Relaxed structures from a DFT study of an O vacancy near the interface of amorphous HfO2 on amorphous InGaZnO4

They can include metastable forms and reference structures, such as a clean host or a free molecule. Learned potentials proposed many of the starting structures, and made any amorphous part.

A periodic cell (Ga20Hf40In20O159Zn20, charge +1, net moment 1 μB), relaxed in r2SCAN:
259
Lattice="11 0 0 0 11 0 0 0 26.3517" pbc="T T T"
O 7.875 1.05 0.054
O 6.054 8.422 0.096
In 1.721 9.334 0.242
O 4.385 5.728 0.438
O 5.16 0.115 0.47
Ga 0.875 4.355 0.737
O 3.438 8.287 0.671
In 9.517 2.192 0.894
O 10.377 5.613 0.903
Zn 5.194 2.052 0.998
O 0.218 7.981 1.123
O 7.627 9.798 1.53
Zn 6.981 7.535 1.59
O 7.19 5.459 1.683
In 4.818 9.599 1.827
O 0.727 10.328 1.843
In 1.86 1.079 1.92
In 9.693 9.588 1.853
Zn 7.242 0.62 2.04
O 0.751 2.892 2.029
O 1.853 5.402 1.983
O 3.637 2.191 2.214
In 3.64 6.628 2.21
O 6.613 2.46 2.324
Ga 8.996 5.538 2.256
O 8.79 7.488 2.298
Ga 0.657 6.791 2.482
O 9.232 0.902 2.659
O 9.218 3.691 2.69
O 5.363 7.782 2.773
O 3.171 10.482 2.834
Zn 2.913 3.807 2.924
Zn 6.168 4.248 2.854
O 1.983 7.857 3.145
O 5.827 10.904 3.388
O 4.502 4.908 3.46
Ga 1.578 9.645 3.572
Zn 4.199 0.964 3.727
O 10.46 5.974 3.659
Zn 8.08 2.467 3.809
In 0.08 3.874 3.856
O 10.342 9.328 3.921
O 1.173 0.682 4.099
O 7.669 6.021 4.517
In 9.12 7.646 4.5
In 10.158 0.409 4.614
O 1.983 4.098 4.623
In 5.808 7.22 4.74
Ga 6.817 10.431 4.837
O 3.705 6.86 4.941
O 6.748 3.297 5.03
O 7.282 8.705 4.979
O 8.143 0.75 5.223
O 3.694 1.763 5.401
O 10.228 2.784 5.374
O 2.062 9.493 5.419
In 3.692 4.844 5.544
Ga 7.294 4.823 5.867
In 1.968 0.649 6.091
Zn 5.387 2.209 6.056
Ga 2.979 8.057 6.077
O 5.935 0.141 6.314
O 5.684 5.652 6.338
O 9.759 7.619 6.508
O 10.909 10.733 6.503
O 4.724 8.505 6.743
Zn 0.315 8.803 6.791
Ga 7.702 1.039 7.079
Ga 10.605 3.087 7.142
O 1.755 7.448 7.305
O 8.383 4.945 7.385
Ga 4.812 10.201 7.441
O 3.287 4.613 7.577
O 0.959 1.847 7.657
O 6.42 2.307 7.701
Zn 5.512 6.997 7.733
O 3.075 10.755 7.718
Ga 8.939 6.69 7.823
O 9.126 2.182 7.851
Zn 1.702 5.674 7.998
O 8.411 10.599 8.002
O 0.196 4.431 8.31
In 10.343 0.38 8.463
O 7.329 7.33 8.588
In 7.723 3.531 8.934
O 0.512 9.513 8.871
O 5.661 10.486 9.024
Zn 1.989 2.358 9.148
Ga 2.29 10.009 9.237
Ga 4.156 4.606 9.285
O 4.57 6.52 9.311
O 10.18 6.73 9.251
In 7.489 9.322 9.289
Zn 5.44 1.455 9.402
O 3.897 2.732 9.538
Ga 10.485 5.035 9.957
O 3.55 8.917 9.992
O 6.1 4.568 10.088
Ga 10.841 8.276 10.105
O 2.47 5.417 10.159
O 2.065 0.426 10.343
O 7.095 2.035 10.302
O 9.965 0.902 10.455
O 9.013 4.084 10.519
Ga 3.138 7.168 10.588
O 9.18 8.908 10.616
In 6.306 6.627 10.671
O 6.335 8.745 10.933
O 1.346 2.769 10.95
Ga 4.834 9.883 11.037
O 1.351 7.896 11.114
O 5.037 0.697 11.293
In 8.132 0.601 11.371
Zn 0.536 0.535 11.551
In 3.321 1.778 11.554
Zn 6.633 3.254 11.75
Ga 1.812 4.381 11.707
O 0.091 5.124 11.701
O 4.491 6.723 11.958
O 3.564 3.836 12.172
In 9.855 3.207 12.325
O 0.039 9.831 12.576
In 8.841 8.591 12.662
O 7.277 7.144 12.786
O 4.293 9.41 12.752
O 7.94 2.122 12.893
Ga 4.476 5.172 12.929
Ga 1.055 8.289 12.986
O 7.856 10.413 13.069
O 10.829 1.572 13.171
O 6.19 4.451 13.181
O 2.641 0.959 13.346
Zn 5.581 8.12 13.29
O 2.028 6.652 13.448
O 10.404 7.392 13.409
O 1.252 3.921 13.599
Zn 7.835 5.595 13.733
O 9.467 4.536 13.937
Zn 10.404 10.804 14.05
Zn 3.375 10.299 14.136
Hf 0.275 5.664 14.159
Hf 1.471 2.122 14.465
Hf 7.428 0.951 14.645
O 1.893 8.851 14.679
O 4.257 5.441 14.754
O 5.664 2.232 15.1
Hf 3.048 7.127 15.238
O 4.887 8.095 15.155
Hf 5.694 4.199 15.438
O 9.009 10.892 15.376
O 0.719 0.315 15.533
O 7.383 5.198 15.624
O 8.442 2.35 15.739
O 6.11 10.821 15.738
O 1.683 5.671 15.826
O 2.905 2.575 15.862
O 0.11 2.785 15.917
O 10.227 5.981 15.905
O 3.419 10.638 16.052
Hf 9.226 4.235 16.216
Hf 4.543 1.217 16.548
Hf 10.027 1.161 16.604
Hf 5.847 9.009 16.72
Hf 1.362 9.721 16.712
O 7.598 8.19 16.772
O 2.491 7.875 17.091
O 10.86 8.252 17.111
O 5.439 4.268 17.37
Hf 1.789 3.331 17.494
Hf 0.631 6.399 17.456
O 10.908 4.323 17.651
O 10.496 10.592 17.826
O 8.321 4.604 17.944
O 5.149 7.372 17.858
O 5.862 1.45 18.046
Hf 9.069 8.782 18.096
Hf 6.731 6.051 18.206
O 9.352 1.997 18.308
O 3.482 2.262 18.277
O 2.279 10.272 18.34
O 2.131 5.138 18.548
O 5.136 9.89 18.504
O 1.034 1.951 18.64
O 8 10.425 18.576
Hf 3.578 8.495 19.014
O 8.12 7.206 19.124
Hf 5.221 3.179 19.185
Hf 9.845 3.802 19.325
O 10.598 6.104 19.306
O 1.674 7.761 19.641
Hf 9.671 0.436 19.655
Hf 2.566 0.831 19.699
O 5.851 5.263 19.738
Hf 6.325 0.225 19.756
O 9.987 8.879 19.966
O 6.857 2.494 20.172
O 4.571 1.264 20.375
Hf 1.403 5.767 20.382
O 8.622 4.806 20.522
O 0.518 0.15 20.603
O 4.275 7.565 20.635
O 3.019 9.907 20.596
O 0.448 4.031 20.718
O 9.696 2.221 20.775
O 4.156 3.819 20.802
O 8.12 0.171 20.936
Hf 9.267 6.726 20.883
Hf 0.795 9.105 21.025
O 2.271 1.986 21.387
O 5.988 9.912 21.433
Hf 4.669 5.708 21.625
Hf 7.549 3.543 21.744
O 0.174 7.02 21.733
O 7.894 7.822 21.835
Hf 0.387 2.244 21.893
O 2.551 5.933 21.999
Hf 4.128 2.328 22.337
O 6.517 5.192 22.3
Hf 4.185 9.222 22.262
Hf 7.908 9.77 22.396
O 2.083 8.685 22.586
O 10.073 9.544 22.56
O 4.032 0.217 22.836
O 6.162 2.421 22.87
O 8.974 5.646 22.851
O 5.085 7.383 23.084
O 4.15 4.287 23.226
O 8.705 2.905 23.277
O 0.608 0.817 23.452
O 0.407 3.406 23.526
Hf 1.53 6.97 23.467
Hf 7.263 6.717 23.555
O 8.512 0.109 24.01
O 7.267 8.751 24.11
O 3.254 2.111 24.293
Hf 9.689 4.433 24.359
Hf 10.398 10.42 24.371
O 3.955 9.264 24.503
O 6.114 0.303 24.567
Hf 7.295 1.999 24.589
O 0.099 6.026 24.61
O 2.954 6.343 24.704
Hf 4.114 0.238 24.874
O 5.901 5.85 24.886
O 0.614 8.631 24.882
Hf 1.197 2.065 25.015
Hf 3.998 4.359 25.196
O 8.498 6.328 25.258
Hf 4.587 7.424 25.322
O 8.247 3.596 25.641
O 5.566 3.069 25.721
Hf 7.275 10.024 25.781
O 10.776 0.817 25.915
O 10.751 3.355 25.938
Hf 10.155 7.277 25.879
O 9.301 9.251 25.903
O 2.264 3.684 26.028
O 2.367 0.397 26.113
Zn 6.874 4.85 26.238

A periodic cell (Ga20Hf40In20O159Zn20), relaxed in r2SCAN:
259
Lattice="11 0 0 0 11 0 0 0 26.3517" pbc="T T T"
O 7.861 1.043 0.05
O 6.056 8.392 0.104
In 1.719 9.308 0.246
O 4.382 5.706 0.437
O 5.169 0.083 0.46
Ga 0.872 4.339 0.72
O 3.44 8.264 0.67
In 9.515 2.172 0.888
O 10.375 5.602 0.901
Zn 5.235 2.023 0.998
O 0.202 7.967 1.122
O 7.621 9.783 1.53
Zn 6.98 7.516 1.615
O 7.18 5.436 1.706
In 4.837 9.572 1.827
In 1.876 1.048 1.917
In 9.69 9.57 1.872
O 0.739 10.3 1.852
O 0.752 2.851 1.99
O 1.845 5.372 1.985
Zn 7.267 0.604 2.074
O 3.657 2.158 2.197
In 3.643 6.602 2.218
O 6.626 2.433 2.349
Ga 8.993 5.522 2.255
O 8.787 7.47 2.323
Ga 0.65 6.772 2.475
O 9.258 0.855 2.639
O 9.221 3.668 2.653
O 5.36 7.759 2.797
O 3.196 10.452 2.832
Zn 2.953 3.776 2.913
Zn 6.186 4.216 2.92
O 1.98 7.836 3.128
O 5.842 10.872 3.4
O 4.499 4.895 3.472
Ga 1.609 9.624 3.585
Zn 4.222 0.943 3.721
O 10.459 5.938 3.651
In 0.101 3.851 3.8
Zn 8.137 2.466 3.861
O 10.333 9.305 3.938
O 1.22 0.635 4.098
In 9.126 7.615 4.545
In 10.187 0.394 4.601
O 1.992 4.011 4.595
O 7.661 6.008 4.552
In 5.788 7.211 4.78
Ga 6.829 10.405 4.855
O 6.754 3.298 5.027
O 3.671 6.845 4.954
O 7.293 8.679 4.991
O 8.158 0.715 5.224
O 10.185 2.646 5.202
O 3.731 1.741 5.397
O 2.073 9.459 5.439
In 3.631 4.837 5.576
Ga 7.253 4.828 5.91
In 2.018 0.633 6.104
Zn 5.414 2.183 6.078
Ga 2.994 8.032 6.138
O 5.963 0.107 6.34
O 5.625 5.62 6.333
O 9.904 7.532 6.504
O 10.959 10.755 6.5
O 4.751 8.482 6.734
Zn 0.382 8.812 6.786
Ga 10.624 3.079 6.947
Ga 7.732 1.017 7.088
O 0.067 4.792 7.41
O 8.327 4.897 7.409
O 1.81 7.454 7.4
Ga 4.871 10.158 7.491
O 0.989 1.942 7.603
O 3.271 4.556 7.605
Ga 9.743 6.113 7.632
O 6.456 2.277 7.706
O 3.139 10.743 7.732
O 9.187 2.197 7.786
Zn 5.52 6.964 7.762
O 8.457 10.617 8.034
Zn 1.707 5.643 8.13
In 10.396 0.398 8.448
O 7.198 7.28 8.648
O 0.608 9.546 8.839
In 7.795 3.488 8.951
O 5.754 10.421 9.063
Zn 1.983 2.321 9.173
In 7.565 9.198 9.207
Ga 4.185 4.557 9.293
O 4.542 6.462 9.336
Ga 2.375 10.026 9.291
O 10.236 6.63 9.373
Zn 5.484 1.424 9.45
O 3.901 2.693 9.54
O 6.072 4.467 9.997
Ga 10.921 8.276 10.024
O 3.649 8.934 10.035
O 2.358 5.466 10.114
O 2.122 0.51 10.301
O 7.166 1.967 10.281
O 10.074 0.965 10.402
O 9.304 9.056 10.521
In 6.444 6.554 10.579
Ga 3.188 7.165 10.587
O 8.79 4.077 10.773
O 1.269 2.82 10.929
Ga 9.319 5.882 10.948
O 1.399 7.933 11.088
O 6.549 8.776 11.088
Ga 4.959 9.863 11.101
O 5.027 0.694 11.3
In 8.298 0.665 11.36
Zn 0.614 0.627 11.56
In 3.365 1.888 11.568
Ga 1.613 4.484 11.617
Zn 6.811 3.384 11.727
O 10.858 5.27 11.935
O 4.599 6.753 11.938
O 3.427 3.972 12.064
In 8.584 8.455 12.412
In 9.831 3.274 12.484
O 0.27 9.963 12.569
O 4.326 9.427 12.797
O 7.927 2.137 12.919
Ga 4.452 5.185 12.883
Ga 1.04 8.341 12.964
O 8.135 10.48 13.012
O 10.765 1.573 13.197
O 6.085 4.384 13.194
O 2.654 1.044 13.336
O 1.987 6.694 13.422
O 10.339 7.54 13.45
Zn 5.554 8.155 13.451
O 1.191 3.95 13.572
O 7.312 7.541 13.704
Zn 10.207 10.728 13.918
Hf 0.163 5.735 14.127
Zn 3.334 10.346 14.113
O 9.525 4.478 14.161
Hf 1.404 2.149 14.436
Hf 7.404 0.998 14.63
O 4.235 5.487 14.739
O 1.901 8.866 14.712
O 5.68 2.281 15.091
Zn 8.316 7.018 15.226
Hf 2.992 7.117 15.227
Hf 5.775 4.294 15.312
O 4.759 8.175 15.298
O 8.944 10.893 15.396
O 0.657 0.302 15.519
O 6.062 10.835 15.694
O 8.398 2.364 15.762
O 2.84 2.613 15.848
O 1.53 5.73 15.803
O 7.343 5.367 15.885
O 10.018 6.168 15.945
O 0.096 2.758 15.968
O 3.365 10.731 16.034
Hf 9.235 4.21 16.226
Hf 4.513 1.302 16.497
Hf 9.997 1.123 16.582
O 7.685 8.269 16.649
Hf 5.853 9.056 16.736
Hf 1.387 9.758 16.656
O 2.477 7.841 17.12
O 10.864 8.313 17.124
O 5.39 4.197 17.304
Hf 1.749 3.342 17.477
Hf 0.624 6.468 17.49
O 10.885 4.395 17.593
O 5.237 7.369 17.865
O 10.456 10.614 17.871
O 5.815 1.419 18.03
O 8.328 4.514 18.017
Hf 9.084 8.797 18.132
Hf 6.721 5.939 18.151
O 9.351 2.004 18.302
O 3.438 2.252 18.255
O 2.268 10.274 18.33
O 2.111 5.147 18.537
O 5.11 9.868 18.511
O 7.952 10.399 18.584
O 1.002 2.02 18.707
O 8.122 7.166 19.039
Hf 3.568 8.473 18.996
Hf 5.183 3.16 19.139
Hf 9.855 3.813 19.31
O 10.593 6.08 19.321
O 1.641 7.745 19.622
Hf 9.642 0.476 19.652
Hf 2.535 0.828 19.677
O 5.845 5.175 19.712
Hf 6.294 0.224 19.755
O 9.969 8.812 19.988
O 6.816 2.438 20.149
O 4.526 1.239 20.363
Hf 1.404 5.752 20.389
O 0.476 0.137 20.597
O 8.641 4.789 20.558
O 4.251 7.521 20.613
O 2.986 9.875 20.59
O 0.456 4.029 20.743
O 9.661 2.241 20.783
O 4.118 3.797 20.786
O 8.099 0.165 20.939
Hf 9.254 6.728 20.869
Hf 0.791 9.091 21.022
O 2.248 1.95 21.399
O 5.964 9.9 21.429
Hf 4.665 5.67 21.608
Hf 7.528 3.498 21.7
O 0.17 7.007 21.733
O 7.856 7.816 21.807
Hf 0.369 2.241 21.887
O 2.549 5.921 22.008
Hf 4.106 2.305 22.32
O 6.519 5.167 22.28
Hf 4.169 9.201 22.251
Hf 7.891 9.759 22.391
O 2.067 8.673 22.59
O 10.052 9.523 22.564
O 4.014 0.191 22.832
O 6.144 2.392 22.853
O 8.978 5.693 22.869
O 5.076 7.363 23.07
O 4.148 4.265 23.216
O 8.678 2.915 23.263
O 0.586 0.807 23.449
O 0.39 3.394 23.524
Hf 7.25 6.705 23.54
Hf 1.519 6.954 23.468
O 8.502 0.101 24.007
O 7.256 8.737 24.106
O 3.24 2.089 24.283
Hf 9.67 4.428 24.349
Hf 10.382 10.405 24.369
O 3.953 9.243 24.5
O 6.105 0.29 24.558
Hf 7.277 1.995 24.582
O 0.091 6.012 24.617
O 2.948 6.33 24.705
Hf 4.107 0.22 24.867
O 5.891 5.826 24.875
O 0.605 8.617 24.884
Hf 1.185 2.05 25.008
Hf 4.002 4.341 25.188
O 8.476 6.317 25.275
Hf 4.582 7.407 25.32
O 8.23 3.591 25.63
O 5.559 3.039 25.709
Hf 7.263 10.016 25.785
O 10.771 0.802 25.914
O 10.736 3.347 25.926
Hf 10.14 7.266 25.877
O 9.289 9.241 25.902
O 2.258 3.675 26.009
O 2.364 0.374 26.11
Zn 6.881 4.865 26.246

A periodic cell (Ga20Hf40In20O159Zn20), relaxed in r2SCAN:
259
Lattice="11 0 0 0 11 0 0 0 26.3517" pbc="T T T"
O 7.858 1.055 0.062
O 6.044 8.401 0.114
In 1.722 9.319 0.235
O 4.373 5.711 0.435
O 5.172 0.09 0.456
Ga 0.865 4.343 0.72
O 3.435 8.269 0.667
In 9.518 2.173 0.895
O 10.37 5.6 0.88
Zn 5.238 2.027 1.01
O 0.212 7.965 1.118
O 7.616 9.788 1.535
Zn 6.974 7.51 1.609
O 7.171 5.434 1.712
In 4.841 9.572 1.819
O 0.74 10.3 1.844
In 1.873 1.051 1.911
In 9.69 9.577 1.861
O 0.745 2.85 1.984
O 1.843 5.372 1.986
Zn 7.271 0.609 2.086
O 3.653 2.16 2.197
Ga 8.993 5.519 2.233
In 3.643 6.607 2.215
O 8.786 7.466 2.304
O 6.622 2.431 2.369
Ga 0.654 6.777 2.475
O 9.265 0.845 2.634
O 9.221 3.668 2.643
O 5.359 7.759 2.798
O 3.194 10.454 2.818
Zn 2.958 3.781 2.906
Zn 6.203 4.217 2.956
O 1.986 7.834 3.133
O 5.833 10.866 3.397
O 4.503 4.899 3.482
O 10.457 5.936 3.637
Ga 1.615 9.624 3.576
Zn 4.214 0.938 3.718
In 0.103 3.853 3.795
Zn 8.155 2.469 3.874
O 10.334 9.294 3.925
O 1.214 0.625 4.096
In 9.123 7.61 4.524
In 10.182 0.371 4.601
O 1.995 4.005 4.585
O 7.665 6 4.553
In 5.794 7.206 4.779
Ga 6.819 10.394 4.847
O 6.754 3.318 5.023
O 3.681 6.858 4.958
O 7.294 8.673 4.992
O 8.149 0.703 5.21
O 10.161 2.624 5.165
O 3.73 1.722 5.401
O 2.087 9.46 5.43
In 3.63 4.851 5.565
Ga 7.256 4.838 5.929
In 2.01 0.613 6.098
Zn 5.419 2.186 6.051
Ga 3.005 8.041 6.144
O 5.96 0.102 6.335
O 5.646 5.658 6.361
O 9.91 7.518 6.479
O 10.947 10.734 6.508
O 4.751 8.492 6.769
Zn 0.38 8.806 6.784
Ga 10.611 3.032 6.911
Ga 7.723 0.984 7.076
O 0.11 4.748 7.286
O 8.336 4.905 7.428
O 1.812 7.46 7.396
Ga 4.849 10.181 7.495
O 0.964 1.906 7.588
O 3.274 4.581 7.581
Ga 9.811 6.06 7.553
O 6.473 2.286 7.676
O 3.109 10.745 7.742
O 9.194 2.143 7.763
Zn 5.539 6.992 7.806
O 8.461 10.564 7.989
Zn 1.699 5.646 8.115
In 10.378 0.368 8.479
O 7.137 7.342 8.822
O 0.621 9.519 8.851
In 7.83 3.428 8.96
Zn 1.949 2.333 9.126
O 5.702 10.523 9.058
Ga 4.177 4.556 9.275
O 10.413 6.536 9.278
In 7.606 9.245 9.267
Ga 2.39 10.007 9.31
Zn 5.464 1.521 9.386
O 4.616 6.419 9.371
O 3.841 2.7 9.479
O 6.068 4.339 10.014
Ga 0.01 8.183 10.004
O 2.394 5.501 10.072
O 3.746 8.995 10.053
O 2.043 0.474 10.329
O 7.202 1.897 10.259
O 9.943 0.773 10.476
O 9.156 3.917 10.506
Ga 3.293 7.2 10.558
O 9.364 8.779 10.558
In 6.64 6.323 10.655
Ga 9.465 5.737 10.781
O 1.251 2.846 10.882
O 1.506 7.965 11.091
Ga 5.037 10.111 11.069
O 6.88 9.645 11.192
O 5.025 0.958 11.345
In 8.103 0.453 11.431
In 3.228 1.908 11.538
Ga 1.643 4.516 11.542
Zn 0.52 0.436 11.566
Zn 6.529 3.016 11.756
O 10.945 5.29 11.891
O 4.654 6.779 11.919
O 3.46 3.995 12.007
In 9.857 3.115 12.313
In 8.862 8.556 12.587
O 0.149 9.847 12.642
O 4.468 9.548 12.746
Ga 4.471 5.201 12.847
O 7.883 2.035 12.926
O 7.244 7.277 12.944
Ga 1.101 8.296 12.975
O 6.154 4.394 13.102
O 10.833 1.533 13.19
O 2.671 0.986 13.326
Zn 5.562 8.128 13.327
O 8.341 10.468 13.292
O 2.047 6.655 13.438
O 10.439 7.438 13.435
O 1.239 3.905 13.515
Zn 7.792 5.582 13.652
O 9.421 4.5 13.926
Hf 0.255 5.649 14.089
Zn 3.404 10.323 14.112
Zn 10.301 10.774 14.085
Hf 1.471 2.137 14.425
Hf 7.534 0.942 14.748
O 4.255 5.449 14.683
O 1.96 8.854 14.68
O 5.726 2.237 15.128
Hf 3.037 7.095 15.239
O 4.843 8.102 15.179
Hf 5.671 4.207 15.402
O 0.75 0.319 15.552
O 7.356 5.199 15.567
O 9.052 10.903 15.639
O 8.539 2.37 15.772
O 2.946 2.602 15.821
O 1.682 5.622 15.824
O 6.138 10.824 15.75
O 0.186 2.835 15.896
O 10.224 6.003 15.864
O 3.466 10.641 16.045
Hf 9.2 4.281 16.177
Hf 4.551 1.244 16.532
Hf 10.144 1.212 16.703
Hf 5.806 9.034 16.721
Hf 1.375 9.712 16.682
O 7.548 8.189 16.812
O 2.454 7.849 17.094
O 10.841 8.277 17.09
O 5.421 4.299 17.342
Hf 1.788 3.368 17.423
Hf 0.601 6.406 17.414
O 10.872 4.329 17.641
O 8.288 4.652 17.916
O 5.098 7.395 17.868
O 10.493 10.6 17.922
O 5.848 1.469 18.052
Hf 9.055 8.83 18.082
Hf 6.711 6.098 18.192
O 3.464 2.303 18.267
O 2.291 10.264 18.318
O 9.319 2.011 18.365
O 1.018 1.902 18.478
O 2.103 5.16 18.53
O 5.12 9.902 18.524
O 7.969 10.437 18.63
Hf 3.551 8.503 19.007
O 8.1 7.239 19.126
Hf 5.208 3.213 19.164
Hf 9.802 3.837 19.312
O 10.579 6.124 19.287
Hf 9.617 0.457 19.695
Hf 2.534 0.845 19.66
O 5.816 5.305 19.719
O 1.657 7.783 19.657
Hf 6.291 0.236 19.765
O 9.962 8.859 19.978
O 6.833 2.53 20.175
O 4.54 1.273 20.364
Hf 1.376 5.78 20.354
O 8.586 4.843 20.508
O 0.487 0.186 20.601
O 4.25 7.593 20.647
O 2.976 9.933 20.598
O 0.435 4.027 20.673
O 9.651 2.264 20.811
O 4.146 3.832 20.79
Hf 9.247 6.766 20.858
O 8.071 0.204 20.984
Hf 0.776 9.125 21.022
O 2.249 2.005 21.352
O 5.96 9.911 21.444
Hf 4.653 5.718 21.609
Hf 7.556 3.552 21.749
O 0.151 7.024 21.73
Hf 0.369 2.261 21.886
O 7.877 7.83 21.853
O 2.529 5.932 21.978
Hf 4.113 2.333 22.315
O 6.495 5.196 22.289
Hf 4.157 9.224 22.254
Hf 7.872 9.779 22.419
O 2.058 8.688 22.586
O 10.049 9.558 22.558
O 4.008 0.224 22.831
O 8.941 5.62 22.85
O 6.148 2.433 22.868
O 5.066 7.381 23.085
O 4.13 4.29 23.212
O 8.692 2.897 23.299
O 0.591 0.823 23.444
Hf 1.514 6.961 23.448
O 0.398 3.416 23.517
Hf 7.246 6.708 23.553
O 8.497 0.102 24.03
O 7.236 8.748 24.126
O 3.242 2.118 24.283
Hf 9.663 4.438 24.369
Hf 10.385 10.419 24.372
O 3.945 9.266 24.502
O 6.105 0.305 24.554
Hf 7.278 2.007 24.594
O 0.082 6.03 24.597
O 2.94 6.343 24.697
Hf 4.107 0.243 24.865
O 5.886 5.838 24.885
O 0.6 8.633 24.88
Hf 1.184 2.064 25.003
Hf 3.986 4.35 25.181
O 8.487 6.335 25.254
Hf 4.575 7.419 25.315
O 8.217 3.611 25.647
O 5.549 3.057 25.725
Hf 7.255 10.028 25.794
O 10.774 0.807 25.913
O 10.733 3.344 25.923
Hf 10.145 7.281 25.872
O 9.288 9.25 25.909
O 2.248 3.688 26.008
O 2.364 0.392 26.105
Zn 6.827 4.838 26.267
